Relaxed structures from a DFT study of the MnP-type NiSi(010) / one sheet of h-BN / MnP-type NiSi(010) junction

They can include metastable forms and reference structures, such as a clean host or a free molecule. Learned potentials proposed many of the starting structures, and made any amorphous part.

The stack (16 B, 16 N, 82 Ni and 82 Si atoms), relaxed in r2SCAN+rVV10 under constraints:
196
Lattice="5.0502 0 0 0 16.9871 0 0 0 41" pbc="T T F"
Si 4.007 1.863 6.5
Ni 0.614 3.402 6.5
Ni 3.139 4.077 6.5
Si 1.482 5.616 6.5
Si 4.007 7.526 6.5
Ni 0.614 9.065 6.5
Ni 3.139 9.74 6.5
Si 1.482 11.279 6.5
Si 4.007 13.188 6.5
Ni 0.614 14.727 6.5
Ni 3.139 15.402 6.5
Si 1.482 16.941 6.5
Ni 3.062 0.571 8.162
Ni 0.537 1.246 8.162
Si 2.194 2.785 8.162
Si 4.719 4.695 8.162
Ni 3.062 6.233 8.162
Ni 0.537 6.909 8.162
Si 2.194 8.447 8.162
Si 4.719 10.357 8.162
Ni 3.062 11.896 8.162
Ni 0.537 12.571 8.162
Si 2.194 14.11 8.162
Si 4.719 16.019 8.162
Si 4.007 1.863 9.823
Ni 0.614 3.402 9.823
Ni 3.139 4.077 9.823
Si 1.482 5.616 9.823
Si 4.007 7.526 9.823
Ni 0.614 9.065 9.823
Ni 3.139 9.74 9.823
Si 1.482 11.279 9.823
Si 4.007 13.188 9.823
Ni 0.614 14.727 9.823
Ni 3.139 15.402 9.823
Si 1.482 16.941 9.823
Si 2.193 2.756 11.439
Si 4.729 4.719 11.44
Ni 3.052 0.57 11.465
Ni 0.527 1.236 11.475
Ni 3.055 6.246 11.474
Ni 0.53 6.925 11.48
Si 2.212 8.484 11.523
Si 4.687 10.347 11.503
Ni 3.052 11.902 11.521
Ni 0.533 12.559 11.49
Si 2.196 14.111 11.497
Si 4.703 16.022 11.477
Ni 3.145 4.069 13.036
Si 3.999 1.884 13.107
Ni 0.628 3.388 13.063
Si 1.474 5.57 13.07
Si 3.957 7.567 13.13
Ni 0.613 9.041 13.101
Si 4.033 13.206 13.15
Ni 0.613 14.759 13.116
Si 1.464 11.241 13.19
Ni 3.135 15.411 13.165
Si 1.497 16.971 13.153
Ni 3.155 9.74 13.264
Ni 0.544 6.843 14.646
Si 4.688 4.641 14.719
Ni 3.039 6.182 14.65
Ni 3.091 11.905 14.728
Ni 3.071 0.681 14.801
Ni 0.544 1.329 14.754
Si 2.222 2.877 14.796
Ni 0.51 12.546 14.798
Si 2.135 14.047 14.8
Si 4.729 16.147 14.76
Si 4.869 10.407 14.945
Si 1.73 8.728 15.123
Ni 3.908 8.44 15.366
Si 4.003 13.378 16.217
Ni 3.142 15.462 16.175
Ni 0.666 3.429 16.294
Ni 0.632 14.84 16.258
Si 3.974 2.051 16.43
Ni 3.194 4.251 16.388
Si 1.388 5.569 16.379
Si 1.468 16.961 16.356
Si 4.199 6.504 16.634
N 0.409 10.535 19.136
N 2.933 10.534 19.136
B 0.412 11.965 19.09
B 2.928 11.964 19.093
N 1.671 12.679 19.088
N 4.194 12.679 19.091
B 1.671 9.832 19.231
B 1.674 14.106 19.226
B 4.196 14.111 19.237
B 4.196 9.835 19.25
N 0.411 14.813 19.303
N 2.935 14.813 19.331
N 1.672 8.416 19.477
N 4.199 8.424 19.516
B 0.41 7.729 19.649
B 2.935 7.729 19.641
B 0.41 16.223 19.598
B 2.934 16.223 19.61
N 4.198 16.918 19.735
N 1.672 16.909 19.776
N 0.412 6.319 19.942
N 2.936 6.319 19.918
B 1.671 1.338 20.021
B 4.196 1.341 20.003
B 1.675 5.612 20.025
B 4.197 5.617 20.012
N 0.409 2.041 20.115
N 2.933 2.04 20.117
B 0.413 3.471 20.16
B 2.929 3.47 20.157
N 1.671 4.185 20.161
N 4.195 4.185 20.161
Si 4.234 14.977 22.614
Si 4.009 10.525 22.82
Si 1.501 8.444 22.896
Ni 3.229 12.724 22.86
Si 1.423 14.042 22.869
Si 4.037 4.862 23.03
Ni 0.666 6.324 22.998
Ni 0.7 11.902 22.955
Ni 3.176 6.946 23.077
Ni 3.941 16.912 23.883
Si 1.764 0.214 24.125
Si 4.903 1.891 24.303
Ni 3.104 9.154 24.448
Ni 3.126 3.389 24.52
Ni 0.544 4.03 24.45
Si 2.171 5.529 24.45
Si 4.761 7.634 24.491
Ni 0.578 9.802 24.495
Si 2.257 11.351 24.453
Si 4.722 13.114 24.529
Ni 3.073 14.654 24.598
Ni 0.579 15.316 24.602
Ni 3.19 1.225 25.985
Ni 0.648 0.526 26.148
Si 1.499 2.726 26.059
Si 4.067 4.69 26.099
Ni 0.647 6.244 26.132
Ni 3.169 6.895 26.084
Si 1.531 8.456 26.096
Si 4.033 10.357 26.142
Si 3.991 16.039 26.119
Ni 0.663 11.861 26.186
Ni 3.179 12.542 26.213
Si 1.508 14.043 26.179
Si 4.722 1.832 27.746
Ni 3.087 3.386 27.728
Si 2.247 16.957 27.726
Ni 0.568 4.043 27.759
Si 2.23 5.596 27.751
Si 4.738 7.506 27.771
Ni 3.087 9.042 27.784
Ni 0.561 9.708 27.774
Si 2.227 11.229 27.81
Si 4.763 13.192 27.809
Ni 3.09 14.718 27.775
Ni 0.564 15.398 27.769
Ni 0.648 0.55 29.426
Ni 3.173 1.225 29.426
Si 1.516 2.764 29.426
Si 4.041 4.673 29.426
Ni 0.648 6.212 29.426
Ni 3.173 6.887 29.426
Si 1.516 8.426 29.426
Si 4.041 10.336 29.426
Ni 0.648 11.874 29.426
Ni 3.173 12.55 29.426
Si 1.516 14.088 29.426
Si 4.041 15.998 29.426
Si 4.753 1.842 31.087
Ni 3.096 3.381 31.087
Ni 0.571 4.056 31.087
Si 2.228 5.595 31.087
Si 4.753 7.504 31.087
Ni 3.096 9.043 31.087
Ni 0.571 9.718 31.087
Si 2.228 11.257 31.087
Si 4.753 13.167 31.087
Ni 3.096 14.706 31.087
Ni 0.571 15.381 31.087
Si 2.228 16.92 31.087
Ni 0.648 0.55 32.749
Ni 3.173 1.225 32.749
Si 1.516 2.764 32.749
Si 4.041 4.673 32.749
Ni 0.648 6.212 32.749
Ni 3.173 6.887 32.749
Si 1.516 8.426 32.749
Si 4.041 10.336 32.749
Ni 0.648 11.874 32.749
Ni 3.173 12.55 32.749
Si 1.516 14.088 32.749
Si 4.041 15.998 32.749

The stack (16 B, 16 N, 84 Ni and 84 Si atoms), relaxed in r2SCAN+rVV10 under constraints:
200
Lattice="5.0502 0 0 0 16.9871 0 0 0 41" pbc="T T F"
Si 0.945 1.301 6.5
Ni 2.602 2.84 6.5
Ni 0.077 3.515 6.5
Si 3.47 5.054 6.5
Si 0.945 6.963 6.5
Ni 2.602 8.502 6.5
Ni 0.077 9.177 6.5
Si 3.47 10.716 6.5
Si 0.945 12.626 6.5
Ni 2.602 14.164 6.5
Ni 0.077 14.84 6.5
Si 3.47 16.378 6.5
Ni 0 0.008 8.162
Ni 2.525 0.684 8.162
Si 4.182 2.222 8.162
Si 1.657 4.132 8.162
Ni 0 5.671 8.162
Ni 2.525 6.346 8.162
Si 4.182 7.885 8.162
Si 1.657 9.794 8.162
Ni 0 11.333 8.162
Ni 2.525 12.008 8.162
Si 4.182 13.547 8.162
Si 1.657 15.457 8.162
Si 0.945 1.301 9.823
Ni 2.602 2.84 9.823
Ni 0.077 3.515 9.823
Si 3.47 5.054 9.823
Si 0.945 6.963 9.823
Ni 2.602 8.502 9.823
Ni 0.077 9.177 9.823
Si 3.47 10.716 9.823
Si 0.945 12.626 9.823
Ni 2.602 14.164 9.823
Ni 0.077 14.84 9.823
Si 3.47 16.378 9.823
Si 4.179 13.528 11.444
Si 1.67 15.485 11.443
Ni 5.043 0.02 11.472
Ni 2.518 0.701 11.477
Si 4.204 2.254 11.521
Si 1.625 4.114 11.503
Ni 5.042 5.67 11.515
Ni 2.521 6.328 11.489
Si 4.18 7.88 11.492
Si 1.643 9.8 11.477
Ni 5.041 11.338 11.469
Ni 2.516 12.003 11.475
Ni 0.081 14.845 13.042
Si 0.896 1.33 13.14
Ni 2.602 2.806 13.099
Si 0.973 6.97 13.143
Ni 2.599 8.532 13.115
Si 3.485 10.748 13.149
Si 0.94 12.657 13.109
Ni 2.615 14.164 13.075
Si 3.464 16.353 13.086
Si 3.454 5.002 13.178
Ni 0.069 9.181 13.152
Ni 0.096 3.501 13.263
Ni 2.529 0.628 14.672
Ni 0.031 5.654 14.718
Si 1.655 9.924 14.735
Si 1.626 15.433 14.729
Ni 5.023 16.961 14.685
Ni 2.498 6.307 14.783
Si 4.142 7.786 14.769
Ni 0.007 11.447 14.798
Ni 2.534 12.093 14.763
Si 4.205 13.653 14.792
Si 1.814 4.173 14.938
Si 3.717 2.51 15.127
Ni 0.841 2.224 15.387
Ni 0.084 9.206 16.138
Si 0.936 7.117 16.221
Ni 2.613 8.575 16.186
Si 3.457 10.677 16.3
Ni 2.658 14.212 16.287
Si 0.918 12.844 16.384
Ni 0.127 15.026 16.389
Si 3.373 16.351 16.416
Si 1.135 0.306 16.688
N 2.296 4.316 19.236
N 4.821 4.31 19.208
B 2.3 5.748 19.172
B 4.819 5.746 19.165
N 1.034 6.458 19.176
N 3.56 6.457 19.174
B 1.035 7.892 19.305
B 3.562 7.888 19.294
B 1.035 3.62 19.365
B 3.557 3.62 19.362
N 2.3 8.595 19.363
N 4.824 8.596 19.37
B 2.297 10.026 19.475
B 4.825 10.026 19.478
N 1.036 10.734 19.52
N 3.56 10.735 19.534
N 1.036 2.228 19.723
N 3.557 2.223 19.709
B 1.035 12.162 19.656
B 3.559 12.164 19.668
N 2.297 12.868 19.732
N 4.822 12.868 19.743
B 4.821 1.546 19.882
B 2.296 14.283 19.941
B 4.82 14.286 19.936
B 2.296 1.564 19.951
N 3.557 14.989 20.043
N 1.034 14.987 20.05
N 4.819 0.135 20.158
B 1.025 16.407 20.215
B 3.566 16.407 20.202
N 2.297 0.152 20.352
Si 4.972 4.868 22.407
Ni 2.226 0.215 22.502
Ni 3.616 9.026 22.852
Ni 1.067 13.066 22.924
Si 4.992 7.105 23.035
Si 2.348 11.014 23.01
Si 4.869 11.075 23.014
Si 0.148 0.719 23.085
Ni 1.042 2.907 23.137
Si 2.79 4.287 23.069
Si 2.438 15.051 23.219
Ni 3.586 2.195 23.282
Ni 1.082 9.032 23.251
Ni 3.573 13.071 23.27
Si 2.348 7.479 24.273
Si 4.824 14.572 24.366
Ni 1.186 5.238 24.493
Ni 3.683 16.792 24.526
Ni 3.744 5.729 24.642
Si 2.05 1.488 24.702
Ni 1.163 16.324 24.696
Si 4.607 3.554 24.764
Si 4.524 9.241 24.872
Si 1.998 12.831 24.912
Ni 1.153 10.728 25.092
Ni 3.68 11.347 25.098
Si 0.145 0.61 26.296
Si 2.694 4.48 26.281
Si 0.254 6.268 26.329
Ni 3.601 7.771 26.348
Ni 1.081 8.431 26.314
Si 2.778 15.781 26.345
Ni 3.602 2.221 26.372
Ni 1.096 2.852 26.353
Ni 3.606 13.613 26.361
Ni 1.07 14.288 26.393
Si 2.732 9.923 26.513
Si 0.212 12.128 26.527
Ni 3.687 0.066 28.047
Si 2.013 1.58 28.018
Si 4.552 3.494 28.017
Ni 1.173 5.013 28.038
Ni 3.695 5.691 28.014
Si 2.02 7.214 28.01
Si 4.602 9.081 28.012
Ni 3.679 11.347 28.045
Si 2.07 12.956 28.034
Si 4.538 14.858 28.035
Ni 1.165 16.374 28.011
Ni 1.155 10.698 28.052
Si 0.214 0.659 29.689
Ni 3.607 2.198 29.689
Ni 1.082 2.873 29.689
Si 2.739 4.412 29.689
Si 0.214 6.321 29.689
Ni 3.607 7.86 29.689
Ni 1.082 8.535 29.689
Si 2.739 10.074 29.689
Si 0.214 11.983 29.689
Ni 3.607 13.522 29.689
Ni 1.082 14.198 29.689
Si 2.739 15.736 29.689
Ni 3.684 0.042 31.35
Si 2.027 1.58 31.35
Si 4.552 3.49 31.35
Ni 1.159 5.029 31.35
Ni 3.684 5.704 31.35
Si 2.027 7.243 31.35
Si 4.552 9.152 31.35
Ni 1.159 10.691 31.35
Ni 3.684 11.366 31.35
Si 2.027 12.905 31.35
Si 4.552 14.815 31.35
Ni 1.159 16.353 31.35
Si 0.214 0.659 33.012
Ni 3.607 2.198 33.012
Ni 1.082 2.873 33.012
Si 2.739 4.412 33.012
Si 0.214 6.321 33.012
Ni 3.607 7.86 33.012
Ni 1.082 8.535 33.012
Si 2.739 10.074 33.012
Si 0.214 11.983 33.012
Ni 3.607 13.522 33.012
Ni 1.082 14.198 33.012
Si 2.739 15.736 33.012

The stack (16 B, 16 N, 84 Ni and 84 Si atoms), relaxed in r2SCAN+rVV10 under constraints:
200
Lattice="5.0502 0 0 0 16.9871 0 0 0 41" pbc="T T F"
Si 0.945 1.301 6.5
Ni 2.602 2.84 6.5
Ni 0.077 3.515 6.5
Si 3.47 5.054 6.5
Si 0.945 6.963 6.5
Ni 2.602 8.502 6.5
Ni 0.077 9.177 6.5
Si 3.47 10.716 6.5
Si 0.945 12.626 6.5
Ni 2.602 14.164 6.5
Ni 0.077 14.84 6.5
Si 3.47 16.378 6.5
Ni 0 0.008 8.162
Ni 2.525 0.684 8.162
Si 4.182 2.222 8.162
Si 1.657 4.132 8.162
Ni 0 5.671 8.162
Ni 2.525 6.346 8.162
Si 4.182 7.885 8.162
Si 1.657 9.794 8.162
Ni 0 11.333 8.162
Ni 2.525 12.008 8.162
Si 4.182 13.547 8.162
Si 1.657 15.457 8.162
Si 0.945 1.301 9.823
Ni 2.602 2.84 9.823
Ni 0.077 3.515 9.823
Si 3.47 5.054 9.823
Si 0.945 6.963 9.823
Ni 2.602 8.502 9.823
Ni 0.077 9.177 9.823
Si 3.47 10.716 9.823
Si 0.945 12.626 9.823
Ni 2.602 14.164 9.823
Ni 0.077 14.84 9.823
Si 3.47 16.378 9.823
Ni 0.009 0.015 11.455
Ni 2.533 0.665 11.461
Si 4.131 2.281 11.481
Si 1.668 4.164 11.484
Ni 5.044 5.684 11.503
Ni 2.518 6.37 11.466
Si 4.183 7.886 11.498
Si 1.657 9.793 11.5
Ni 5.045 11.312 11.462
Ni 2.523 12 11.504
Si 4.196 13.532 11.506
Si 1.599 15.381 11.502
Si 0.95 1.455 12.96
Si 3.486 16.217 12.974
Ni 0.089 3.592 13.127
Ni 2.61 2.936 13.171
Si 3.428 5.098 13.158
Si 1.032 6.888 13.214
Ni 2.587 8.552 13.165
Ni 0.06 9.118 13.17
Si 3.549 10.777 13.203
Si 0.908 12.568 13.156
Ni 2.615 14.086 13.156
Ni 0.093 14.728 13.235
Ni 0.025 0.031 14.381
Ni 2.541 0.674 14.367
Si 4.235 2.119 14.605
Si 4.118 7.685 14.746
Si 1.591 9.963 14.75
Si 1.745 15.573 14.66
Ni 0.004 5.598 14.806
Ni 2.523 12.053 14.807
Ni 2.539 6.029 15.042
Ni 0.01 11.607 15.023
Si 1.327 3.832 15.204
Si 3.803 13.83 15.244
Si 3.807 4.242 16.144
Ni 2.592 8.518 16.094
Ni 0.067 9.121 16.102
Si 1.24 13.411 16.086
Ni 2.621 2.334 16.238
Ni 0.082 15.324 16.21
Si 0.944 7.068 16.28
Si 3.468 10.573 16.266
Si 3.855 0.299 16.446
Si 1.337 0.366 16.471
Ni 0.079 2.317 16.641
Ni 2.584 15.319 16.747
N 1.388 12.91 19.194
N 3.914 12.912 19.189
B 3.917 14.338 19.24
N 2.65 15.053 19.218
B 0.124 12.209 19.277
B 2.653 12.215 19.286
B 1.382 14.34 19.254
N 0.124 15.034 19.413
N 1.384 4.419 19.516
N 3.908 4.422 19.533
B 1.386 5.845 19.548
N 0.127 10.795 19.452
N 2.653 10.801 19.508
B 2.649 16.459 19.532
N 0.12 2.293 19.627
B 0.122 3.725 19.555
B 2.645 3.719 19.568
B 3.911 5.848 19.556
N 0.123 6.548 19.559
N 2.648 6.548 19.593
B 0.127 7.974 19.623
B 2.649 7.976 19.632
N 3.914 8.674 19.649
B 1.385 10.097 19.558
B 3.919 10.098 19.552
B 0.121 16.453 19.593
N 1.386 0.162 19.668
N 3.909 0.161 19.671
B 1.388 1.594 19.664
B 3.904 1.591 19.667
N 2.645 2.294 19.657
N 1.388 8.676 19.655
Ni 2.76 10.957 22.382
Ni 0.235 14.923 22.382
Si 1.497 12.918 22.533
Si 4.02 12.966 22.532
Si 4.43 2.696 22.809
Si 1.904 6.2 22.806
Ni 0.223 10.937 22.79
Ni 2.749 14.943 22.79
Si 4.087 9.036 22.917
Si 1.567 16.842 22.919
Ni 2.785 4.148 22.994
Ni 0.26 4.748 22.997
Si 1.521 9.458 23.849
Si 4.051 16.423 23.842
Ni 2.835 1.637 24.021
Ni 0.308 7.256 24.021
Ni 0.32 1.205 24.255
Si 1.261 3.288 24.326
Si 3.783 5.605 24.327
Ni 2.843 7.689 24.257
Si 3.664 11.172 24.423
Si 1.141 14.707 24.422
Ni 0.315 12.621 24.627
Ni 2.84 13.259 24.629
Si 1.815 6.394 25.85
Si 1.944 0.695 25.901
Si 4.341 2.496 25.851
Ni 2.788 4.167 25.892
Ni 0.263 4.724 25.889
Si 4.471 8.2 25.9
Ni 2.761 9.709 25.919
Ni 0.24 10.365 25.876
Ni 2.767 15.516 25.871
Ni 0.235 16.171 25.915
Si 1.896 11.856 26.069
Si 4.421 14.024 26.069
Ni 0.33 1.284 27.554
Ni 2.855 1.97 27.593
Si 1.193 3.489 27.558
Si 3.719 5.401 27.559
Ni 0.33 6.921 27.591
Ni 2.855 7.607 27.554
Si 1.184 9.133 27.566
Si 3.762 11.008 27.571
Ni 0.319 12.611 27.606
Ni 2.843 13.27 27.606
Si 1.237 14.873 27.569
Si 3.709 16.745 27.564
Si 1.904 0.66 29.235
Si 4.429 2.57 29.235
Ni 2.772 4.108 29.235
Ni 0.247 4.784 29.235
Si 1.904 6.322 29.235
Si 4.429 8.232 29.235
Ni 2.772 9.771 29.235
Ni 0.247 10.446 29.235
Si 1.904 11.985 29.235
Si 4.429 13.894 29.235
Ni 2.772 15.433 29.235
Ni 0.247 16.108 29.235
Ni 0.324 1.277 30.896
Ni 2.849 1.952 30.896
Si 1.192 3.491 30.896
Si 3.717 5.401 30.896
Ni 0.324 6.939 30.896
Ni 2.849 7.615 30.896
Si 1.192 9.153 30.896
Si 3.717 11.063 30.896
Ni 0.324 12.602 30.896
Ni 2.849 13.277 30.896
Si 1.192 14.816 30.896
Si 3.717 16.725 30.896
Si 1.904 0.66 32.558
Si 4.429 2.57 32.558
Ni 2.772 4.108 32.558
Ni 0.247 4.784 32.558
Si 1.904 6.322 32.558
Si 4.429 8.232 32.558
Ni 2.772 9.771 32.558
Ni 0.247 10.446 32.558
Si 1.904 11.985 32.558
Si 4.429 13.894 32.558
Ni 2.772 15.433 32.558
Ni 0.247 16.108 32.558

One of the parted halves (16 B, 16 N, 43 Ni and 43 Si atoms), relaxed in r2SCAN+rVV10 with the first 36 atoms held:
118
Lattice="5.0502 0 0 0 16.9871 0 0 0 41" pbc="T T F"
Si 0.945 1.301 6.5
Ni 2.602 2.84 6.5
Ni 0.077 3.515 6.5
Si 3.47 5.054 6.5
Si 0.945 6.963 6.5
Ni 2.602 8.502 6.5
Ni 0.077 9.177 6.5
Si 3.47 10.716 6.5
Si 0.945 12.626 6.5
Ni 2.602 14.164 6.5
Ni 0.077 14.84 6.5
Si 3.47 16.378 6.5
Ni 0 0.008 8.162
Ni 2.525 0.684 8.162
Si 4.182 2.222 8.162
Si 1.657 4.132 8.162
Ni 0 5.671 8.162
Ni 2.525 6.346 8.162
Si 4.182 7.885 8.162
Si 1.657 9.794 8.162
Ni 0 11.333 8.162
Ni 2.525 12.008 8.162
Si 4.182 13.547 8.162
Si 1.657 15.457 8.162
Si 0.945 1.301 9.823
Ni 2.602 2.84 9.823
Ni 0.077 3.515 9.823
Si 3.47 5.054 9.823
Si 0.945 6.963 9.823
Ni 2.602 8.502 9.823
Ni 0.077 9.177 9.823
Si 3.47 10.716 9.823
Si 0.945 12.626 9.823
Ni 2.602 14.164 9.823
Ni 0.077 14.84 9.823
Si 3.47 16.378 9.823
Ni 5.048 0.025 11.458
Ni 2.522 0.693 11.45
Si 4.14 2.288 11.5
Si 1.66 4.146 11.51
Ni 5.041 5.67 11.501
Ni 2.514 6.352 11.481
Si 4.189 7.867 11.493
Si 1.668 9.796 11.497
Ni 0.004 11.315 11.478
Ni 2.517 11.988 11.511
Si 4.192 13.502 11.458
Si 1.633 15.442 11.452
Si 0.938 1.412 13.026
Si 3.455 16.273 12.993
Ni 0.093 9.119 13.145
Ni 2.601 14.115 13.088
Ni 0.077 14.794 13.088
Ni 2.592 2.912 13.196
Ni 0.078 3.571 13.178
Si 3.43 5.08 13.19
Si 1.015 6.866 13.244
Ni 2.594 8.533 13.152
Si 3.581 10.758 13.204
Si 0.894 12.609 13.194
Ni 2.505 0.626 14.467
Ni 5.039 16.981 14.476
Si 4.184 2.113 14.661
Si 4.125 7.754 14.713
Si 1.675 15.488 14.664
Si 1.666 9.927 14.787
Ni 2.556 12.052 14.76
Ni 4.996 5.609 14.882
Si 4.002 13.824 14.927
Ni 2.497 6.082 15.044
Ni 0.051 11.619 15.068
Si 1.341 3.854 15.255
Ni 0.096 9.193 16.095
Ni 2.592 2.308 16.317
Ni 2.66 8.451 16.308
Si 1.287 13.267 16.325
Ni 0.05 15.213 16.3
Si 0.89 7.105 16.435
Si 3.477 10.637 16.376
Si 1.308 0.326 16.544
Si 3.837 0.27 16.53
Si 3.731 4.245 16.501
Ni 0.052 2.319 16.68
Ni 2.561 15.283 16.715
Ni 3.571 12.853 16.939
Si 3.766 6.495 17.111
N 3.703 12.836 19.098
B 2.429 13.562 19.216
N 1.174 12.841 19.289
B 4.972 13.562 19.26
B 3.699 11.397 19.383
N 2.441 14.986 19.422
B 1.174 11.411 19.46
N 4.963 14.973 19.499
N 2.437 10.722 19.59
N 4.961 10.72 19.58
B 1.174 15.681 19.61
B 3.705 15.684 19.599
N 1.177 0.092 19.921
N 3.702 0.094 19.915
B 2.437 9.315 19.914
B 4.961 9.315 19.913
B 2.439 0.801 20.024
B 4.964 0.799 20.023
N 1.174 8.631 20.087
N 3.699 8.63 20.087
N 2.439 2.217 20.241
N 4.964 2.219 20.224
B 1.177 2.928 20.299
B 3.7 2.928 20.303
B 1.174 7.21 20.321
B 3.7 7.209 20.322
N 1.176 4.358 20.425
N 3.701 4.357 20.44
B 2.438 5.068 20.44
B 4.963 5.068 20.442
N 2.437 6.507 20.417
N 4.963 6.507 20.427

One of the parted halves (42 Ni and 42 Si atoms), relaxed in r2SCAN+rVV10 with the first 36 atoms held:
84
Lattice="5.0502 0 0 0 16.9871 0 0 0 41" pbc="T T F"
Si 0.234 1.094 29.807
Si 2.759 3.003 29.807
Ni 1.102 4.542 29.807
Ni 3.627 5.217 29.807
Si 0.234 6.756 29.807
Si 2.759 8.666 29.807
Ni 1.102 10.205 29.807
Ni 3.627 10.88 29.807
Si 0.234 12.419 29.807
Si 2.759 14.328 29.807
Ni 1.102 15.867 29.807
Ni 3.627 16.542 29.807
Si 2.047 0.172 31.469
Ni 3.704 1.711 31.469
Ni 1.179 2.386 31.469
Si 4.572 3.925 31.469
Si 2.047 5.835 31.469
Ni 3.704 7.373 31.469
Ni 1.179 8.049 31.469
Si 4.572 9.587 31.469
Si 2.047 11.497 31.469
Ni 3.704 13.036 31.469
Ni 1.179 13.711 31.469
Si 4.572 15.25 31.469
Si 0.234 1.094 33.13
Si 2.759 3.003 33.13
Ni 1.102 4.542 33.13
Ni 3.627 5.217 33.13
Si 0.234 6.756 33.13
Si 2.759 8.666 33.13
Ni 1.102 10.205 33.13
Ni 3.627 10.88 33.13
Si 0.234 12.419 33.13
Si 2.759 14.328 33.13
Ni 1.102 15.867 33.13
Ni 3.627 16.542 33.13
Si 0.258 0.994 23.227
Si 2.782 3.096 23.226
Si 0.259 6.664 23.227
Si 2.783 8.763 23.227
Si 0.26 12.331 23.226
Si 2.784 14.413 23.226
Ni 1.082 4.553 23.332
Ni 3.607 5.207 23.33
Ni 1.082 10.218 23.329
Ni 3.607 10.874 23.33
Ni 1.082 15.87 23.329
Ni 3.606 16.526 23.329
Si 2.064 0.175 24.842
Ni 3.707 1.722 24.827
Ni 1.181 2.37 24.827
Si 4.589 3.917 24.843
Si 2.066 5.842 24.843
Ni 3.707 7.389 24.827
Ni 1.181 8.037 24.829
Si 4.59 9.584 24.843
Si 2.064 11.503 24.845
Ni 3.708 13.048 24.833
Ni 1.181 13.697 24.834
Si 4.59 15.242 24.845
Si 0.238 1.088 26.476
Si 2.763 3.007 26.476
Ni 1.104 4.541 26.523
Ni 3.628 5.218 26.525
Si 0.237 6.751 26.475
Si 2.765 8.67 26.478
Ni 1.105 10.203 26.526
Ni 3.629 10.88 26.528
Si 0.238 12.412 26.479
Si 2.764 14.334 26.479
Ni 1.105 15.866 26.527
Ni 3.628 16.543 26.526
Ni 3.715 1.714 28.146
Ni 1.189 2.383 28.145
Ni 3.715 7.376 28.147
Ni 1.189 8.045 28.145
Ni 3.715 13.039 28.147
Ni 1.188 13.708 28.147
Si 2.046 0.184 28.161
Si 4.571 3.913 28.16
Si 2.046 5.846 28.16
Si 4.571 9.574 28.161
Si 2.046 11.509 28.162
Si 4.571 15.238 28.161
